Relaxed structures from a DFT study of a free-standing (110) film of 5 cation layers cut from polar orthorhombic (Pmn21) HfO2; indexed on a 3.4 × 5.1 × 3.8 Å cell, at -3% biaxial strain, bare

They can include metastable forms, forms that only their symmetry keeps from distorting, and reference structures, such as a clean host or a free molecule. Many lattices were held, and may come from another functional. Learned potentials proposed many of the starting structures, and made any amorphous part.

A bulk crystal (HfO2), relaxed in r2SCAN+rVV10 with the lattice of the film's plane held:
{"group": "P2_1", "cell": {"a": 3.483, "b": 3.674, "c": 5.097, "beta": 93.91}, "sites": [["Hf", "2a", 0.2633, 0.5112, 0.2567], ["O", "2a", 0.2461, 0.0043, 0.4454], ["O", "2a", 0.253, 0.8955, 0.9388]]}

A film (20 Hf and 40 O atoms), relaxed in r2SCAN+rVV10:
60
Lattice="7.013 0 0 3.1643 6.2586 0 0 0 27.6" pbc="T T F"
O 3.561 0.594 6.977
O 8.65 3.723 6.977
O 7.009 0.069 7.255
O 5.085 3.198 7.255
Hf 5.274 1.141 7.895
Hf 3.35 4.271 7.895
Hf 1.813 0.99 7.973
Hf 6.902 4.119 7.973
O 7.187 2.228 8.575
O 5.263 5.357 8.575
O 3.064 2.382 8.84
O 8.152 5.511 8.84
O 5.199 1.536 9.916
O 3.274 4.666 9.916
O 1.547 0.918 10.235
O 6.635 4.047 10.235
Hf 3.359 2.024 10.849
Hf 6.95 2.056 10.838
Hf 5.025 5.185 10.838
Hf 8.447 5.153 10.849
O 3.656 0.074 11.444
O 1.732 3.203 11.444
O 6.55 0.195 11.774
O 4.625 3.325 11.774
O 6.781 2.501 12.865
O 4.856 5.63 12.865
O 3.095 1.889 13.207
O 8.184 5.018 13.206
Hf 4.927 2.984 13.796
Hf 8.509 3.031 13.805
Hf 10.016 6.113 13.796
Hf 6.585 6.16 13.805
O 5.225 1.041 14.395
O 3.3 4.171 14.395
O 1.091 1.157 14.736
O 6.18 4.287 14.736
O 3.254 0.322 15.827
O 8.342 3.451 15.827
O 4.668 2.85 16.157
O 9.756 5.979 16.157
Hf 1.413 0.804 16.763
Hf 4.986 0.866 16.752
Hf 6.502 3.933 16.763
Hf 3.061 3.995 16.752
O 6.791 1.984 17.367
O 4.866 5.113 17.367
O 2.668 2.132 17.684
O 7.757 5.261 17.684
O 4.801 1.288 18.761
O 2.877 4.417 18.762
O 1.153 0.669 19.025
O 6.242 3.798 19.025
Hf 6.607 1.777 19.628
Hf 4.683 4.907 19.628
Hf 2.986 1.887 19.706
Hf 8.074 5.016 19.706
O 8.249 2.983 20.347
O 6.325 6.113 20.347
O 6.173 0.037 20.623
O 4.249 3.167 20.623
